Relaxed point defects in ZrLi2O3 (C2/c)

Each is one defect in a periodic cell, named by the atoms that it adds and removes. Nearby atoms may have rearranged, and its site needn't be the most stable one. Unless it was free, the lattice is the bulk crystal's, which may come from another functional.

Li in place of one Zr atom (Li33O48Zr15, charge -3), loosely relaxed in r2SCAN:
96
Lattice="10.7393 0 0.0534 -4.0954 0 9.9844 3.322 -9.0336 5.0189" pbc="T T T"
Li 7.836 -0.595 1.135
Li 10.231 -2.238 1.3
Li 1.884 -0.595 1.41
O 5.825 -3.835 2.466
O 11.187 -3.827 2.48
O 3.031 -2.286 2.535
O 8.391 -2.251 2.535
O 0.273 -0.779 2.597
O 5.535 -0.684 2.596
Zr 9.294 -0.716 3.659
Li 9.202 -6.674 3.806
Zr 6.508 -5.356 3.775
Zr 11.923 -5.385 3.84
Li 3.839 -3.846 3.771
Li 9.233 -3.786 3.775
Li 1.116 -2.184 3.764
Li 6.602 -2.144 3.787
Zr 3.833 -0.83 3.778
Li 3.774 -6.784 3.941
O 4.623 -8.329 5.014
O 7.406 -6.768 5.015
O 12.71 -6.767 5.029
O 4.798 -5.21 4.962
O 10.152 -5.176 4.969
O 4.659 -2.263 5.032
O -0.707 -2.246 5.013
O 2.116 -0.687 4.955
O 7.495 -0.696 4.98
O 9.922 -8.352 5.107
O 1.851 -3.825 5.073
O 7.222 -3.838 5.091
Zr 0.102 -3.679 6.226
Li 0.109 -0.685 6.234
Zr 8.182 -8.212 6.292
Li 2.813 -8.139 6.263
Li 5.262 -6.956 6.274
Li 11.102 -6.956 6.308
Li 2.815 -5.383 6.261
Li 8.184 -5.201 6.289
Zr 5.524 -3.679 6.302
Li 2.813 -2.375 6.265
Li 8.182 -2.249 6.292
Li 5.512 -0.685 6.299
O 6.441 -8.351 7.477
O 3.774 -3.826 7.454
O 9.142 -3.838 7.491
O 0.964 -2.263 7.498
O 6.331 -2.246 7.518
O -1.872 -0.695 7.548
O 11.741 -8.329 7.568
O 3.653 -6.766 7.552
O 8.958 -6.767 7.568
O 0.825 -5.21 7.568
O 6.21 -5.177 7.614
O 3.509 -0.689 7.573
Li 4.455 -8.334 8.648
Li 1.851 -6.785 8.58
Li 10.002 -8.385 8.687
Zr 4.437 -5.385 8.744
Li -0.977 -2.144 8.742
Zr 1.791 -0.829 8.75
Li 7.161 -6.674 8.774
Zr 9.855 -5.355 8.809
Li 1.783 -3.846 8.761
Li 7.126 -3.787 8.811
Li 4.509 -2.184 8.767
Zr 7.069 -0.717 8.925
O 5.351 -0.778 9.932
O 0.09 -0.684 9.934
O 5.326 -6.76 10.036
O 2.742 -5.195 9.963
O 8.114 -5.193 9.983
O 2.593 -2.285 9.994
O 7.971 -2.251 10.048
O 7.851 -8.357 10.116
O 2.509 -8.332 10.077
O 10.638 -6.777 10.087
O -0.199 -3.834 10.062
O 5.177 -3.827 10.101
Zr 0.764 -8.271 11.255
Zr 6.134 -8.201 11.285
Li 3.411 -6.863 11.26
Li 8.858 -6.864 11.304
Li 0.767 -5.228 11.255
Li 6.135 -5.184 11.283
Zr -1.945 -3.679 11.252
Zr 3.476 -3.679 11.259
Li 0.765 -2.335 11.258
O 4.416 -8.356 12.451
O 9.759 -8.332 12.491
O 1.626 -6.777 12.481
O 6.942 -6.76 12.531
O -1.216 -5.194 12.552
O 4.152 -5.193 12.585
Li 2.265 -8.385 13.882
Li 7.814 -8.334 13.919

Li in place of one Zr atom (Li33O48Zr15, charge -2, atomic moments summing to 0.8 μB), loosely relaxed in r2SCAN:
96
Lattice="10.7393 0 0.0534 -4.0954 0 9.9844 3.322 -9.0336 5.0189" pbc="T T T"
Li 7.807 -0.613 1.147
Li 10.235 -2.259 1.308
Li 1.908 -0.622 1.411
O 5.826 -3.835 2.465
O 11.188 -3.821 2.486
O 3.021 -2.283 2.536
O 8.397 -2.25 2.531
O 0.28 -0.771 2.588
O 5.536 -0.684 2.603
Zr 9.297 -0.748 3.687
Li 9.21 -6.673 3.808
Zr 11.924 -5.382 3.841
Zr 6.51 -5.35 3.779
Li 3.84 -3.847 3.767
Li 9.253 -3.799 3.761
Li 1.152 -2.211 3.775
Li 6.59 -2.146 3.786
Zr 3.829 -0.832 3.777
Li 3.757 -6.769 3.928
O 7.389 -6.781 5.012
O 12.712 -6.761 5.032
O 4.796 -5.213 4.963
O 10.156 -5.178 4.974
O 4.655 -2.262 5.036
O -0.697 -2.241 5.001
O 2.106 -0.683 4.959
O 7.513 -0.691 4.96
O 9.923 -8.353 5.108
O 4.57 -8.333 5.054
O 1.851 -3.817 5.069
O 7.221 -3.835 5.097
Zr 0.11 -3.685 6.233
Li 0.183 -0.684 6.181
Zr 8.183 -8.216 6.294
Li 2.797 -8.075 6.281
Li 5.289 -6.93 6.297
Li 11.076 -6.933 6.292
Li 2.81 -5.37 6.264
Li 8.183 -5.198 6.289
Zr 5.512 -3.691 6.289
Li 2.812 -2.376 6.263
Li 8.184 -2.284 6.286
Li 5.443 -0.684 6.343
O 6.439 -8.353 7.475
O 11.782 -8.329 7.537
O 3.775 -3.818 7.459
O 9.143 -3.834 7.485
O 0.969 -2.26 7.493
O 6.318 -2.243 7.529
O 3.652 -6.76 7.551
O 8.97 -6.776 7.57
O 0.825 -5.21 7.567
O 6.203 -5.178 7.609
O -1.888 -0.688 7.577
O 3.522 -0.684 7.573
Li 4.475 -8.327 8.643
Li 1.859 -6.771 8.596
Zr 4.435 -5.384 8.746
Li 4.464 -2.222 8.746
Li -0.96 -2.149 8.746
Zr 1.796 -0.831 8.75
Li 9.898 -8.376 8.764
Li 7.154 -6.673 8.773
Zr 9.851 -5.349 8.807
Li 1.781 -3.846 8.764
Li 7.11 -3.804 8.823
Zr 7.069 -0.766 8.877
O 5.35 -0.765 9.945
O 0.09 -0.683 9.926
O 5.324 -6.758 10.036
O 2.743 -5.196 9.968
O 8.113 -5.194 9.981
O 2.606 -2.28 9.991
O 7.966 -2.248 10.048
O 7.854 -8.356 10.115
O 2.507 -8.339 10.076
O 10.64 -6.788 10.076
O -0.197 -3.833 10.062
O 5.18 -3.817 10.093
Zr -1.94 -3.685 11.25
Zr 0.764 -8.257 11.251
Zr 6.134 -8.188 11.285
Li 3.417 -6.858 11.256
Li 8.85 -6.858 11.309
Li 0.767 -5.222 11.255
Li 6.136 -5.18 11.283
Zr 3.474 -3.681 11.26
Li 0.765 -2.333 11.259
O 4.413 -8.356 12.453
O 9.763 -8.343 12.494
O 1.628 -6.79 12.493
O 6.944 -6.759 12.533
O -1.216 -5.196 12.548
O 4.153 -5.192 12.587
Li 2.397 -8.374 13.783
Li 7.792 -8.32 13.922

Zr in place of one O atom (Li32O47Zr17, charge +2, atomic moments summing to 1.5 μB), loosely relaxed in r2SCAN:
96
Lattice="10.7393 0 0.0534 -4.0954 0 9.9844 3.322 -9.0336 5.0189" pbc="T T T"
Li 2.182 -0.689 1.261
Li 7.618 -0.688 1.259
Li 4.793 -2.195 1.428
O 5.845 -3.934 2.261
O 11.155 -3.87 2.51
O 3.009 -2.283 2.519
O 8.385 -2.269 2.505
O 0.209 -0.739 2.549
O 5.567 -0.73 2.559
Zr 6.508 -5.358 3.695
Li 6.544 -2.177 3.743
Li 3.832 -6.773 3.813
Zr 11.879 -5.404 3.804
Li 9.219 -3.935 3.818
Li 3.723 -3.826 3.823
Li 1.193 -2.233 3.775
Zr 9.245 -0.932 3.78
Zr 3.853 -0.828 3.761
O 4.801 -5.205 4.894
O 2.125 -0.737 4.95
O 7.363 -6.812 4.973
O 12.745 -6.816 5.035
O 10.17 -5.264 5.011
O 1.867 -3.863 5.043
O 7.257 -3.854 4.992
O -0.684 -2.295 5.004
O 4.686 -2.283 4.985
O 7.513 -0.729 4.955
O 9.937 -8.413 5.097
O 4.563 -8.344 5.082
Li 2.997 -5.177 6.034
Li 5.648 -6.881 6.121
Li 10.818 -6.911 6.182
Li 8.188 -5.24 6.224
Zr 0.126 -3.726 6.24
Zr 5.567 -3.691 6.207
Li 2.833 -2.311 6.154
Li 0.21 -0.738 6.227
Zr 2.882 -8.2 6.276
Zr 8.192 -8.235 6.255
Li 8.209 -2.348 6.332
Li 5.456 -0.717 6.302
O 3.865 -3.865 7.385
O 1.034 -2.311 7.443
O 6.481 -8.37 7.452
O 11.783 -8.36 7.548
O 9.039 -6.819 7.525
O 6.255 -5.293 7.461
O 9.13 -3.862 7.464
O 6.358 -2.293 7.519
O 0.848 -5.188 7.604
O -1.86 -0.73 7.555
O 3.544 -0.732 7.571
Li 2.217 -3.733 8.216
Zr 1.909 -6.717 8.671
Zr 4.633 -5.41 8.685
Li 4.52 -2.216 8.693
Li 4.511 -8.459 8.815
Li 9.858 -8.419 8.757
Li 7.177 -6.818 8.768
Zr 9.725 -5.354 8.8
Li 7.118 -3.823 8.8
Li -0.926 -2.204 8.784
Zr 1.813 -0.894 8.758
Zr 7.135 -0.847 8.805
O 2.795 -5.202 9.886
O 2.607 -2.434 9.921
O 0.089 -0.74 9.938
O 2.516 -8.362 10.037
O -0.064 -6.78 10.014
O 5.352 -6.822 10.009
O 8.055 -5.23 9.983
O 5.287 -3.86 10.026
O 5.423 -0.726 9.989
O 7.881 -8.378 10.092
O -0.316 -3.852 10.058
O 7.969 -2.264 10.059
Li 1.412 -3.955 10.252
Li 6.273 -5.285 11.188
Zr 3.665 -3.741 11.246
Zr 0.736 -8.301 11.279
Zr 6.154 -8.255 11.292
Li 3.535 -6.915 11.334
Li 8.784 -6.922 11.312
Zr -1.981 -3.683 11.274
Li 6.198 -2.271 11.258
Li 0.408 -5.43 11.599
O 4.418 -8.406 12.457
O 9.766 -8.386 12.487
O 1.57 -6.833 12.493
O 6.976 -6.82 12.523
O 4.188 -5.269 12.539
O -1.235 -5.232 12.55
Li 2.462 -8.394 13.723
Li 5.089 -6.76 13.747
Li 7.799 -8.398 13.813

Zr in place of one O atom (Li32O47Zr17, charge +4), loosely relaxed in r2SCAN:
96
Lattice="10.7393 0 0.0534 -4.0954 0 9.9844 3.322 -9.0336 5.0189" pbc="T T T"
Li 2.258 -0.654 1.176
Li 7.605 -0.602 1.293
O 11.168 -3.802 2.502
O 2.998 -2.236 2.477
O 8.326 -2.198 2.482
O 0.185 -0.686 2.555
O 5.573 -0.703 2.551
Li 9.335 -3.794 3.643
Li 1.11 -2.127 3.658
Li 6.561 -2.075 3.732
Zr 3.826 -0.797 3.696
Li 9.235 -6.649 3.777
Zr 11.891 -5.363 3.814
Zr 6.586 -5.33 3.771
Zr 9.184 -0.764 3.761
Li 3.853 -6.867 3.912
Li 3.645 -3.754 3.892
O 4.801 -5.151 4.897
O 2.121 -0.66 4.91
O 2.043 -6.778 4.989
O 7.401 -6.726 5.041
O 10.128 -5.195 4.96
O 7.195 -3.746 5.031
O 4.567 -2.25 5.01
O 10.01 -2.221 4.997
O 7.468 -0.617 4.952
O 4.585 -8.341 5.051
O 9.956 -8.345 5.105
O 1.84 -3.849 5.125
Li 3.078 -5.349 5.946
Li 2.704 -2.182 5.929
Zr -0.039 -3.675 6.114
Li 5.549 -6.865 6.227
Zr 5.534 -3.596 6.178
Li 0.145 -0.639 6.197
Zr 2.878 -8.219 6.261
Zr 8.211 -8.177 6.291
Li 10.919 -6.894 6.327
Li 8.077 -5.178 6.336
Li 8.156 -2.223 6.256
Li 5.543 -0.62 6.253
O 6.499 -8.29 7.449
O 1.049 -2.271 7.418
O 11.867 -8.284 7.486
O 3.725 -6.743 7.47
O 6.272 -5.142 7.484
O 9.121 -3.828 7.475
O 6.276 -2.211 7.502
O -1.841 -0.694 7.505
O 9.07 -6.802 7.593
O 0.855 -5.142 7.57
O 3.542 -0.666 7.583
Zr 2.139 -3.773 8.325
Li 1.889 -6.811 8.71
Zr 4.762 -5.465 8.739
Zr 7.185 -0.798 8.749
Zr 1.778 -0.665 8.738
Li 4.416 -8.388 8.84
Li 9.768 -8.382 8.803
Li 7.34 -6.827 8.814
Zr 9.782 -5.323 8.826
Li 7.173 -3.767 8.752
Li -0.934 -2.174 8.776
Li 4.608 -1.985 8.762
O 2.813 -5.123 9.716
O 2.638 -2.368 9.795
O 0.088 -0.647 9.927
O 2.516 -8.313 10.032
O 8.111 -5.211 9.981
O 5.249 -3.866 10.043
O -0.201 -3.762 10.004
O 7.99 -2.246 10.004
O 5.468 -0.672 9.964
O 7.915 -8.332 10.055
O 5.296 -6.819 10.087
O 0.075 -6.557 10.139
Li 1.181 -4.964 10.538
Zr 0.801 -8.187 11.246
Zr -1.968 -3.644 11.238
Li 0.715 -2.337 11.236
Li 6.197 -2.246 11.224
Zr 6.236 -8.234 11.273
Li 3.565 -6.944 11.295
Li 6.182 -5.22 11.309
Zr 3.592 -3.682 11.265
Li 8.818 -6.829 11.356
Li 0.348 -5.497 12.133
O 1.736 -4.025 12.196
O 4.435 -8.33 12.425
O 9.817 -8.296 12.483
O 6.99 -6.769 12.533
O 4.216 -5.179 12.538
O 1.621 -6.818 12.596
O -1.284 -5.14 12.589
Li 2.356 -8.33 13.8
Li 7.838 -8.324 13.806

Zr in place of one O atom (Li32O47Zr17, charge +6), loosely relaxed in r2SCAN:
96
Lattice="10.7393 0 0.0534 -4.0954 0 9.9844 3.322 -9.0336 5.0189" pbc="T T T"
Li 2.535 -0.722 0.99
Li 7.369 -0.92 1.149
O 5.78 -3.879 2.403
O 8.301 -2.242 2.45
O 3.05 -2.211 2.48
O 5.767 -0.689 2.502
O 11.133 -3.756 2.602
O 0.143 -0.273 2.861
Li 3.817 -3.821 3.72
Li 6.494 -2.299 3.72
Zr 4.088 -0.875 3.679
Zr 6.492 -5.379 3.794
Zr 11.839 -5.342 3.82
Li 3.793 -6.642 3.862
Li 9.159 -3.952 3.854
Li 1.283 -2.25 3.872
Zr 9.03 -1.011 3.87
O 2.273 -0.743 4.812
O 10.058 -8.441 5.031
O 7.403 -6.813 4.961
O 4.787 -5.215 4.974
O 10.14 -5.236 5.028
O 7.24 -3.82 5.006
O 4.742 -2.294 4.975
O 7.416 -0.62 4.957
O 2.036 -6.666 5.111
O 1.807 -3.793 5.061
O 9.872 -2.272 5.073
O 4.445 -8.331 5.219
Li 2.957 -5.029 5.981
Zr 2.655 -8.29 6.097
Li 5.766 -6.953 6.108
Li 2.736 -2.244 6.063
Zr 8.383 -8.189 6.211
Li 8.204 -5.21 6.231
Zr 5.57 -3.676 6.192
Zr 0.094 -3.703 6.26
Li 8.2 -2.32 6.376
Li 5.342 -0.708 6.383
Li 10.932 -6.602 6.477
Li -0.126 -0.781 6.566
O 6.642 -8.406 7.317
O 0.949 -2.228 7.427
O 3.538 -0.696 7.435
O 9.075 -6.771 7.539
O 6.375 -5.223 7.474
O 3.867 -4.032 7.462
O 9.042 -3.743 7.504
O 0.692 -5.058 7.63
O 6.258 -2.304 7.614
O -1.95 -0.677 7.61
O 1.578 -7.71 7.866
Li 5.189 -8.883 8.235
Li 2.035 -3.794 8.425
Li 7.214 -6.88 8.567
Li 7.399 -3.684 8.64
Li 4.442 -2.102 8.724
Zr 1.799 -0.851 8.678
Zr 9.624 -5.226 8.831
Zr 4.932 -5.066 8.831
Li -0.841 -2.227 8.793
Zr 7.157 -0.887 8.801
Li 9.703 -8.206 8.932
Li 1.236 -6.114 8.945
Zr 3.235 -7.541 9.108
O 5.211 -7.085 9.424
O 2.958 -5.561 9.683
O 2.652 -2.407 9.858
O 0.127 -0.7 9.879
O 7.911 -8.32 10.021
O 7.938 -5.127 9.996
O 5.321 -0.738 10.038
O 10.565 -6.681 10.133
O -0.325 -3.82 10.106
O -2.797 -2.205 10.059
O 5.239 -3.796 10.241
O 2.419 -8.532 10.466
Li 0.684 -2.42 11.096
Zr 6.162 -8.285 11.164
Li 8.634 -6.714 11.259
Zr 3.349 -3.748 11.265
Zr -1.995 -3.63 11.31
Li 6.098 -2.433 11.261
Zr 0.491 -8.136 11.356
Li 0.404 -5.182 11.454
Li 6.134 -5.087 11.524
Li 3.353 -6.951 11.819
O 4.453 -8.363 12.391
O 6.9 -6.733 12.442
O 4.103 -5.262 12.51
O 9.644 -8.369 12.608
O 1.521 -6.804 12.559
O -1.271 -5.183 12.573
Li 7.701 -8.353 13.666
Li 5.168 -6.745 13.714
Li 2.428 -8.382 13.778

Zr in place of one O atom (Li32O47Zr17, charge -2, atomic moments summing to 1.4 μB), loosely relaxed in r2SCAN:
96
Lattice="10.7393 0 0.0534 -4.0954 0 9.9844 3.322 -9.0336 5.0189" pbc="T T T"
Li 2.268 -0.688 1.199
Li 4.851 -2.316 1.342
Li 10.153 -2.335 1.398
Li 7.304 -0.654 1.502
O 11.142 -3.856 2.451
O 5.717 -3.824 2.51
O 3.003 -2.25 2.489
O 0.175 -0.76 2.546
O 8.381 -2.277 2.611
O 5.564 -0.632 2.6
Li 3.865 -3.819 3.735
Li 3.856 -6.692 3.771
Li 9.138 -6.666 3.812
Zr 11.846 -5.379 3.786
Li 1.113 -2.191 3.764
Zr 9.225 -0.863 3.829
Zr 3.854 -0.81 3.755
Zr 6.483 -5.252 3.853
Li 9.098 -3.861 3.915
Li 6.512 -2.21 3.898
O 4.723 -5.234 4.947
O 1.819 -3.803 4.934
O 4.664 -2.251 4.945
O 2.104 -0.713 4.929
O 7.341 -6.762 5
O 12.743 -6.797 5.029
O 10.188 -5.218 5.002
O 7.324 -3.807 5.024
O 7.484 -0.658 4.976
O 4.604 -8.301 5.085
O -0.662 -2.253 5.068
O 9.879 -8.268 5.189
Li 2.844 -2.324 5.802
Li 3.044 -5.289 6.032
Zr 2.82 -8.273 6.231
Li 5.446 -6.851 6.243
Zr 8.095 -8.184 6.268
Li 10.85 -6.889 6.311
Li 8.047 -5.155 6.322
Zr 0.26 -3.754 6.331
Li 8.2 -2.41 6.259
Li 0.032 -0.688 6.333
Li 5.59 -0.711 6.254
Zr 5.4 -3.671 6.391
O 11.852 -8.383 7.484
O 6.397 -8.347 7.478
O 3.679 -6.876 7.465
O 6.384 -5.244 7.519
O 9.152 -3.831 7.506
O 6.598 -2.226 7.505
O -1.694 -0.572 7.488
O 8.895 -6.83 7.593
O 0.646 -5.386 7.604
O 0.964 -2.287 7.607
O 3.504 -0.731 7.567
Zr 3.138 -3.023 8.422
Li 7.367 -3.792 8.549
Li 1.875 -6.75 8.585
Zr 4.531 -5.295 8.586
Li 4.498 -8.324 8.738
Zr 7.383 -0.743 8.737
Li 7.016 -6.72 8.764
Zr 9.645 -5.416 8.796
Li -0.788 -2.245 8.814
Zr 1.789 -0.738 8.83
Li 9.732 -8.367 8.895
Li 5.388 -2.291 8.93
Li 1.216 -4.407 9.127
O 2.721 -5.078 9.854
O -2.645 -2.228 9.944
O 5.589 -0.706 9.885
O 2.502 -8.295 10.022
O 7.981 -5.163 9.99
O -0.03 -0.665 9.977
O 7.878 -8.365 10.103
O 5.338 -6.789 10.053
O 10.543 -6.775 10.092
O -0.257 -3.904 10.085
O 5.073 -3.712 10.079
O 2.445 -2.084 10.354
Li 6.147 -5.19 11.126
Zr 0.813 -8.119 11.202
Li 3.55 -6.763 11.236
Zr -1.975 -3.67 11.247
Zr 6.098 -8.229 11.28
Li 8.797 -6.917 11.338
Zr 3.388 -3.686 11.316
Li 0.516 -5.203 11.493
O 4.369 -8.286 12.472
O 9.828 -8.339 12.477
O 7.015 -6.832 12.521
O 1.554 -6.708 12.491
O -1.23 -5.201 12.533
O 4.102 -5.228 12.571
Li 2.576 -8.244 13.638
Li 7.956 -8.435 13.676

Zr in place of one O atom (Li32O47Zr17, charge -4), loosely relaxed in r2SCAN:
96
Lattice="10.7393 0 0.0534 -4.0954 0 9.9844 3.322 -9.0336 5.0189" pbc="T T T"
Li 2.243 -0.689 1.214
Li 4.856 -2.326 1.33
Li 10.142 -2.353 1.376
Li 7.304 -0.639 1.519
O 5.697 -3.808 2.507
O 11.152 -3.842 2.457
O 3.017 -2.244 2.478
O 0.195 -0.763 2.534
O 8.392 -2.281 2.595
O 5.601 -0.628 2.615
Li 3.909 -3.82 3.715
Li 3.882 -6.682 3.772
Li 9.136 -6.67 3.834
Zr 11.842 -5.369 3.797
Zr 6.523 -5.232 3.829
Li 1.117 -2.193 3.793
Zr 9.244 -0.899 3.833
Zr 3.864 -0.805 3.753
Li 9.123 -3.865 3.905
Li 6.514 -2.188 3.877
O 4.732 -5.23 4.921
O 1.841 -3.793 4.91
O 2.091 -0.71 4.94
O 2.017 -6.793 4.968
O 7.331 -6.76 5.007
O 10.201 -5.229 5.004
O 7.371 -3.796 5.002
O 4.667 -2.244 4.958
O 7.495 -0.671 4.977
O 4.607 -8.297 5.084
O -0.628 -2.258 5.065
O 9.868 -8.219 5.188
Li 2.885 -2.323 5.792
Li 3.084 -5.264 6.011
Zr 2.821 -8.274 6.234
Li 5.463 -6.825 6.234
Zr 8.072 -8.199 6.293
Li 10.83 -6.89 6.305
Li 8.051 -5.155 6.322
Li 8.234 -2.434 6.266
Li 0.061 -0.72 6.342
Li 5.536 -0.725 6.285
Zr 0.35 -3.786 6.394
Zr 5.423 -3.69 6.382
O 11.858 -8.39 7.48
O 6.345 -8.323 7.496
O 3.669 -6.871 7.458
O 6.397 -5.233 7.521
O 9.177 -3.82 7.527
O 6.586 -2.228 7.52
O -1.698 -0.574 7.493
O 8.844 -6.837 7.617
O 0.589 -5.493 7.601
O 0.919 -2.186 7.588
O 3.515 -0.691 7.581
Zr 3.044 -3.038 8.429
Li 1.893 -6.822 8.579
Zr 4.489 -5.251 8.573
Li 7.3 -3.793 8.611
Li 4.565 -8.31 8.683
Li 6.97 -6.702 8.75
Zr 7.372 -0.75 8.742
Zr 9.609 -5.417 8.797
Li -0.776 -2.236 8.801
Zr 1.792 -0.709 8.838
Li 9.728 -8.369 8.916
Li 5.294 -2.241 8.884
Li 1.224 -4.592 9.117
O 2.681 -5.197 9.931
O 5.574 -0.694 9.875
O 2.495 -8.296 10.013
O 5.341 -6.774 10.04
O 7.955 -5.158 10.012
O -2.638 -2.224 9.954
O -0.039 -0.668 9.989
O 7.885 -8.366 10.106
O 10.512 -6.787 10.108
O -0.238 -3.915 10.075
O 5.122 -3.689 10.068
O 2.455 -2.027 10.369
Li 6.101 -5.181 11.148
Zr 0.818 -8.128 11.2
Li 3.544 -6.725 11.196
Zr 6.079 -8.214 11.271
Li 8.795 -6.932 11.345
Zr -1.963 -3.681 11.25
Zr 3.371 -3.687 11.252
Li 0.537 -5.209 11.497
O 4.358 -8.259 12.467
O 9.82 -8.344 12.48
O 7.033 -6.828 12.509
O 1.55 -6.716 12.494
O -1.217 -5.201 12.526
O 4.148 -5.241 12.548
Li 2.568 -8.229 13.639
Li 7.946 -8.405 13.68

Zr in place of one O atom (Li32O47Zr17, charge +3, atomic moments summing to 0.8 μB), loosely relaxed in r2SCAN:
96
Lattice="10.7393 0 0.0534 -4.0954 0 9.9844 3.322 -9.0336 5.0189" pbc="T T T"
Li 2.229 -0.695 1.222
Li 7.552 -0.691 1.292
Li 4.797 -2.201 1.429
O 5.842 -3.936 2.259
O 11.146 -3.864 2.538
O 3.01 -2.283 2.528
O 8.391 -2.257 2.503
O 0.205 -0.683 2.564
O 5.573 -0.732 2.557
Zr 6.515 -5.365 3.694
Li 3.843 -6.769 3.805
Zr 11.875 -5.406 3.817
Li 9.237 -3.939 3.803
Li 3.745 -3.831 3.812
Li 1.197 -2.206 3.786
Li 6.542 -2.187 3.752
Zr 9.229 -0.916 3.791
Zr 3.871 -0.837 3.77
O 4.808 -5.218 4.898
O 2.126 -0.734 4.943
O 2.023 -6.81 5.003
O 7.36 -6.814 4.971
O 10.172 -5.262 5.029
O 7.263 -3.857 4.988
O -0.666 -2.265 5.023
O 4.687 -2.292 4.994
O 7.51 -0.73 4.954
O 4.562 -8.359 5.064
O 9.928 -8.409 5.1
O 1.871 -3.88 5.069
Li 3.05 -5.192 5.991
Li 5.643 -6.874 6.116
Zr 2.865 -8.263 6.208
Li 10.8 -6.922 6.19
Li 8.209 -5.241 6.205
Zr 0.134 -3.718 6.236
Zr 5.579 -3.706 6.203
Li 2.84 -2.314 6.152
Li 0.216 -0.743 6.234
Zr 8.183 -8.234 6.258
Li 8.217 -2.348 6.309
Li 5.448 -0.725 6.301
O 3.869 -3.921 7.382
O 6.468 -8.373 7.462
O 9.034 -6.826 7.529
O 6.278 -5.29 7.473
O 9.146 -3.866 7.469
O 1.034 -2.322 7.459
O 6.354 -2.305 7.52
O -1.862 -0.724 7.532
O 11.802 -8.352 7.552
O 3.534 -0.742 7.567
O 0.856 -5.209 7.663
Li 2.243 -3.716 8.222
Li 4.644 -8.445 8.71
Zr 1.893 -6.696 8.671
Zr 4.689 -5.369 8.726
Li 4.513 -2.191 8.7
Li 9.848 -8.408 8.759
Li 7.17 -6.848 8.77
Zr 9.673 -5.347 8.812
Li 7.107 -3.808 8.827
Li -0.902 -2.226 8.795
Zr 1.804 -0.882 8.762
Zr 7.154 -0.879 8.783
O 2.8 -5.183 9.865
O 2.603 -2.43 9.92
O 0.073 -0.741 9.943
O 2.466 -8.269 9.998
O -0.02 -6.769 9.973
O 5.347 -6.835 9.994
O 8.038 -5.243 10.008
O 5.295 -3.844 10.05
O 5.412 -0.732 9.969
O 7.877 -8.379 10.098
O -0.341 -3.854 10.069
O 7.96 -2.273 10.06
Li 1.391 -3.958 10.212
Li 6.253 -5.285 11.242
Zr 0.709 -8.29 11.28
Zr 6.147 -8.266 11.293
Li 3.531 -6.913 11.319
Li 8.736 -6.915 11.34
Zr -1.987 -3.68 11.295
Zr 3.64 -3.732 11.251
Li 6.183 -2.301 11.259
Li 0.403 -5.413 11.598
O 4.407 -8.408 12.451
O 9.758 -8.389 12.486
O 1.555 -6.83 12.494
O 6.972 -6.825 12.533
O 4.19 -5.265 12.526
O -1.241 -5.237 12.558
Li 2.462 -8.391 13.716
Li 5.09 -6.768 13.744
Li 7.786 -8.406 13.788

Zr in place of one O atom (Li32O47Zr17, charge +1, atomic moments summing to 0.8 μB), loosely relaxed in r2SCAN:
96
Lattice="10.7393 0 0.0534 -4.0954 0 9.9844 3.322 -9.0336 5.0189" pbc="T T T"
Li 7.646 -0.697 1.237
Li 2.141 -0.697 1.291
Li 4.758 -2.174 1.415
O 5.854 -3.936 2.268
O 11.161 -3.871 2.48
O 3.003 -2.279 2.497
O 8.388 -2.269 2.5
O 0.209 -0.722 2.551
O 5.555 -0.735 2.564
Zr 6.508 -5.356 3.707
Li 6.519 -2.183 3.729
Zr 3.817 -0.827 3.743
Li 3.823 -6.771 3.835
Zr 11.887 -5.378 3.799
Li 9.218 -3.927 3.83
Li 3.679 -3.827 3.844
Li 1.177 -2.262 3.761
Zr 9.235 -0.937 3.793
O 4.802 -5.206 4.886
O 7.371 -6.81 4.977
O 12.733 -6.813 5.041
O 10.168 -5.266 4.992
O 1.867 -3.829 4.99
O 7.242 -3.85 5.001
O 4.668 -2.283 4.979
O 10.05 -2.308 5.03
O 2.118 -0.73 4.957
O 7.497 -0.736 4.958
O 9.954 -8.414 5.091
O 4.556 -8.333 5.101
Li 5.659 -6.892 6.126
Li 2.817 -5.174 6.15
Li 2.797 -2.313 6.131
Li 10.841 -6.915 6.158
Zr 5.532 -3.698 6.204
Li 0.198 -0.748 6.241
Zr 2.875 -8.192 6.296
Zr 8.213 -8.233 6.254
Li 8.16 -5.235 6.264
Zr 0.09 -3.744 6.257
Li 8.195 -2.358 6.335
Li 5.47 -0.716 6.292
O 6.497 -8.361 7.433
O 3.847 -3.866 7.398
O 1.033 -2.302 7.435
O 9.064 -6.816 7.508
O 6.236 -5.304 7.457
O 0.976 -5.18 7.467
O 9.083 -3.832 7.452
O 6.346 -2.292 7.512
O 11.769 -8.359 7.562
O -1.85 -0.741 7.58
O 3.555 -0.729 7.565
Li 2.204 -3.727 8.232
Zr 1.836 -6.71 8.724
Zr 4.612 -5.428 8.685
Li 7.237 -3.863 8.704
Li 4.533 -2.228 8.696
Li 9.81 -8.426 8.796
Li 7.242 -6.773 8.776
Zr 9.877 -5.374 8.76
Li -0.936 -2.193 8.77
Zr 1.826 -0.892 8.755
Zr 7.135 -0.839 8.803
Li 4.376 -8.456 8.939
O 2.776 -5.191 9.898
O 2.628 -2.427 9.924
O 0.107 -0.738 9.932
O 2.563 -8.405 10.048
O 5.339 -6.82 10.023
O 8.092 -5.233 9.968
O 5.285 -3.873 10.014
O -0.28 -3.827 10.031
O 5.415 -0.723 10.005
O 7.88 -8.381 10.08
O 10.614 -6.813 10.144
O 7.974 -2.255 10.061
Li 1.43 -3.932 10.302
Li 6.31 -5.285 11.148
Zr 3.687 -3.75 11.249
Zr -1.979 -3.719 11.22
Zr 0.753 -8.291 11.26
Zr 6.173 -8.25 11.294
Li 8.831 -6.907 11.266
Li 6.22 -2.273 11.252
Li 3.542 -6.926 11.355
Li 0.414 -5.451 11.615
O 4.432 -8.402 12.46
O 9.757 -8.392 12.513
O 1.593 -6.836 12.501
O 6.985 -6.812 12.516
O 4.194 -5.269 12.548
O -1.223 -5.229 12.549
Li 2.47 -8.398 13.726
Li 5.106 -6.746 13.743
Li 7.838 -8.388 13.792
